Relaxed surfaces of Zr4GaN2 (Cmcm)

Miller indices refer to the conventional cell with roughly a = 3.4 Å, b = 11.2 Å, c = 11.7 Å. A slab's termination, or an adsorbate's site, needn't be the most stable one. Unless it was free, the lattice is the bulk crystal's, which may come from another functional.

A (130) slab (10 Ga, 20 N and 40 Zr atoms), relaxed in r2SCAN:
70
Lattice="7.5498 0 0 0 11.583 0 0 0 26.6757" pbc="T T F"
Ga 7.312 8.687 7.289
Zr 2.462 8.687 7.758
Zr 5.184 7.017 7.911
Zr 5.184 10.357 7.911
N 2.989 6.549 8.135
N 2.989 10.825 8.135
N 5.973 0.724 8.515
N 5.973 5.068 8.515
Zr 0.651 5.859 8.517
Zr 0.651 11.515 8.517
Ga 1.583 2.896 8.759
Zr 3.8 1.204 8.892
Zr 6.441 2.896 8.937
Zr 3.8 4.587 8.892
Zr 0.202 8.687 10.104
Ga 5.046 8.687 10.064
Zr 2.872 7.014 10.361
Zr 2.872 10.361 10.361
N 0.646 6.502 10.602
N 0.646 10.872 10.602
Zr 5.962 0.009 10.863
Zr 5.962 5.783 10.863
N 3.726 0.734 11.082
N 3.726 5.057 11.082
Zr 1.521 1.272 11.332
Zr 1.521 4.519 11.332
Zr 4.21 2.896 11.469
Ga 6.868 2.896 11.636
Ga 2.792 8.687 12.566
Zr 5.486 8.687 12.694
Zr 0.59 7.005 12.782
Zr 0.59 10.369 12.782
N 5.935 6.513 13.113
N 5.935 10.861 13.113
Zr 3.692 0 13.338
Zr 3.692 5.792 13.338
N 1.45 0.722 13.563
N 1.45 5.07 13.563
Zr 6.795 1.214 13.894
Zr 6.795 4.578 13.894
Zr 1.899 2.896 13.981
Ga 4.592 2.896 14.11
Ga 0.517 8.687 15.04
Zr 3.175 8.687 15.207
Zr 5.864 7.064 15.343
Zr 5.864 10.311 15.343
N 3.659 6.526 15.594
N 3.659 10.849 15.594
Zr 1.423 5.8 15.812
Zr 1.423 11.574 15.812
N 6.739 0.711 16.074
N 6.739 5.081 16.074
Zr 4.513 1.222 16.314
Zr 4.513 4.569 16.314
Ga 2.339 2.896 16.612
Zr 7.183 2.896 16.572
Zr 0.944 8.687 17.738
Zr 3.585 6.996 17.784
Zr 3.585 10.379 17.784
Ga 5.802 8.687 17.916
Zr 6.734 0.068 18.159
Zr 6.734 5.724 18.159
N 1.412 6.515 18.16
N 1.412 10.859 18.16
N 4.396 0.758 18.541
N 4.396 5.034 18.541
Zr 2.201 1.226 18.764
Zr 2.201 4.566 18.764
Zr 4.923 2.896 18.917
Ga 0.073 2.896 19.387

A (001) slab (2 Ga, 4 N and 8 Zr atoms), relaxed in r2SCAN with the first 5 atoms held:
14
Lattice="3.3886 0 0 1.6943 5.5824 0 0 0 24.9076" pbc="T T F"
Zr 0 0 10.396
N 3.389 4.098 11.114
Zr 1.694 2.66 11.616
Ga 3.389 1.228 13.292
Zr 3.389 4.709 13.292
Ga 1.694 4.241 7.31
Zr 1.694 0.848 7.667
Zr 3.389 2.979 9.141
N 1.694 1.502 9.715
Zr 1.694 2.698 14.953
N 3.389 4.076 15.527
Zr 3.389 0.048 16.11
N 1.694 1.463 16.926
Zr 3.389 2.841 17.363

A (131) slab (10 Ga, 20 N and 40 Zr atoms), relaxed in r2SCAN with the first 27 atoms held:
70
Lattice="7.5498 0 0 2.2814 11.8509 0 0 0 27.0719" pbc="T T F"
Zr 2.987 10.262 11.441
N 8.299 10.91 11.841
Zr 6.094 11.341 12.225
Zr 5.148 5.378 12.398
Ga 7.347 7.076 12.47
N 2.944 4.827 12.57
Zr 2.492 7.042 12.628
Zr 6.469 1.1 12.703
Zr 8.255 4.071 12.666
N 6.017 3.316 12.762
Ga 1.613 1.066 12.861
Zr 3.813 2.765 12.933
Zr 5.148 8.653 13.106
N 2.944 9.084 13.49
Zr 8.255 9.732 13.89
N 6.017 10.38 14.29
Zr 3.813 10.811 14.674
Zr 2.866 4.848 14.847
Ga 5.066 6.547 14.919
N 8.212 4.297 15.019
Zr 5.974 3.542 15.115
Zr 7.76 6.513 15.077
Zr 4.188 0.571 15.152
N 3.736 2.786 15.211
Ga 6.882 0.537 15.31
Zr 1.532 2.235 15.382
Zr 2.866 8.123 15.555
Ga 4.299 8.25 7.372
Zr 2.187 6.482 7.587
N 7.56 5.945 7.733
Ga 6.25 2.255 7.796
Zr 3.6 2.5 7.826
N 3.045 4.509 7.768
Zr 6.99 8.098 7.84
Zr 5.284 5.237 8
Zr 0.838 3.925 8.114
Zr 2.155 9.742 8.262
N 7.502 10.087 8.628
Zr 5.237 10.671 9.145
N 2.97 11.369 9.396
Zr 6.053 0.028 9.742
Zr 7.456 5.918 10.032
Ga 2.092 7.647 10.046
Zr 1.167 1.562 10.088
Zr 4.794 7.596 10.134
Zr 2.981 4.62 10.249
N 5.237 5.372 10.174
N 0.752 3.849 10.328
Ga 3.844 1.57 10.352
Zr 6.078 3.263 10.452
Zr 7.457 9.17 10.712
N 5.218 9.617 11.064
N 8.233 8.559 15.927
Zr 5.987 9.195 16.293
N 3.737 9.881 16.747
Zr 9.02 10.323 17.165
Zr 8.167 4.321 17.258
Zr 3.752 3.002 17.375
N 5.981 3.75 17.522
Zr 1.937 0.065 17.609
Zr 5.527 5.947 17.553
N 1.435 2.248 17.658
Ga 2.861 5.915 17.703
Zr 6.808 1.772 17.77
Ga 4.592 0.18 17.933
Zr 8.162 7.504 17.888
N 6.007 8.031 18.411
Zr 3.714 8.686 18.539
N 8.873 9.138 19.018
Zr 6.879 9.721 19.347

A (023) slab (16 Ga, 32 N and 64 Zr atoms), relaxed in r2SCAN:
112
Lattice="6.7772 0 0 1.6943 20.3625 0 0 0 27.7019" pbc="T T F"
Zr 3.389 2.086 7.93
Zr 6.776 2.14 7.94
Zr 1.693 17.133 7.897
Zr 3.328 19.916 7.968
Zr 6.835 19.916 7.966
Zr 3.388 6.242 8.461
Zr 6.777 6.237 8.464
N 1.694 7.587 8.774
N 5.083 7.587 8.772
Ga 1.708 4.021 8.914
Ga 5.069 4.024 8.914
N 3.315 17.896 8.989
N 6.85 17.891 8.988
Ga 1.701 14.392 9.056
N 3.387 0.424 9.218
Ga 5.076 14.306 9.157
N 6.778 0.484 9.259
Zr 3.389 9.128 9.369
Zr 6.776 9.126 9.37
N 1.691 10.707 9.369
N 5.085 10.706 9.378
Zr 3.388 12.186 9.645
Zr 6.777 12.188 9.644
Zr 5.084 18.721 10.065
Zr 1.691 18.887 10.27
Zr 3.413 16.096 10.392
Zr 6.752 16.089 10.391
Zr 1.71 1.288 10.679
Zr 5.068 1.288 10.679
Zr 1.693 6.79 11.009
Zr 5.084 6.792 11.007
Zr 3.388 4.156 11.131
Zr 6.777 4.157 11.125
Zr 1.701 10.68 11.646
Zr 5.076 10.676 11.649
N 3.391 12.148 11.934
N 6.776 12.143 11.919
N 3.389 2.1 12.109
N 6.777 2.1 12.102
Ga 3.387 8.527 12.21
Ga 6.778 8.535 12.213
Zr 1.695 13.781 12.23
Zr 5.083 13.749 12.265
N 1.694 5.066 12.405
N 5.084 5.066 12.405
Ga 3.447 18.985 12.379
Ga 6.72 18.987 12.389
N 3.381 15.371 12.535
N 6.786 15.379 12.526
Zr 5.08 16.835 12.915
Zr 1.697 16.871 12.904
Zr 1.688 3.018 13.304
Zr 5.088 3.017 13.305
Zr 6.782 0.355 13.528
Zr 3.384 0.393 13.572
Zr 3.389 5.887 13.851
Zr 6.777 5.889 13.85
Zr 6.782 11.383 14.13
Zr 3.384 11.421 14.174
Zr 1.7 8.758 14.398
Zr 5.077 8.759 14.397
Zr 3.386 15.268 14.798
Zr 6.78 15.304 14.786
N 1.702 16.767 15.167
N 5.074 16.76 15.176
N 1.695 6.71 15.297
N 5.082 6.71 15.297
Ga 1.636 13.153 15.323
Ga 5.14 13.151 15.313
Zr 6.778 18.389 15.437
Ga 3.387 3.24 15.489
Ga 6.778 3.249 15.492
Zr 3.388 18.358 15.472
N 3.389 9.676 15.6
N 6.777 9.676 15.593
N 1.692 19.991 15.768
N 5.084 19.995 15.783
Zr 1.688 1.096 16.056
Zr 5.09 1.1 16.053
Zr 3.389 7.619 16.577
Zr 6.778 7.62 16.571
Zr 1.695 4.986 16.693
Zr 5.082 4.984 16.694
Zr 1.678 10.488 17.023
Zr 5.098 10.488 17.023
Zr 1.67 16.043 17.31
Zr 5.108 16.049 17.311
Zr 3.392 13.252 17.432
Zr 6.777 13.418 17.637
Zr 1.695 19.952 18.057
Zr 5.083 19.951 18.058
N 1.697 1.069 18.333
N 5.081 1.07 18.324
Zr 3.39 2.65 18.332
Zr 6.776 2.648 18.333
N 3.388 11.292 18.443
N 6.779 11.352 18.484
Ga 6.784 17.833 18.545
Ga 3.382 17.746 18.646
N 1.768 14.242 18.713
N 5.01 14.247 18.714
Ga 1.681 7.755 18.788
Ga 5.097 7.752 18.788
N 1.695 4.189 18.928
N 5.083 4.189 18.93
Zr 3.389 5.539 19.238
Zr 6.777 5.534 19.24
Zr 1.755 12.223 19.734
Zr 5.025 12.222 19.735
Zr 3.39 9.636 19.762
Zr 6.776 9.69 19.772
Zr 3.39 15.006 19.805
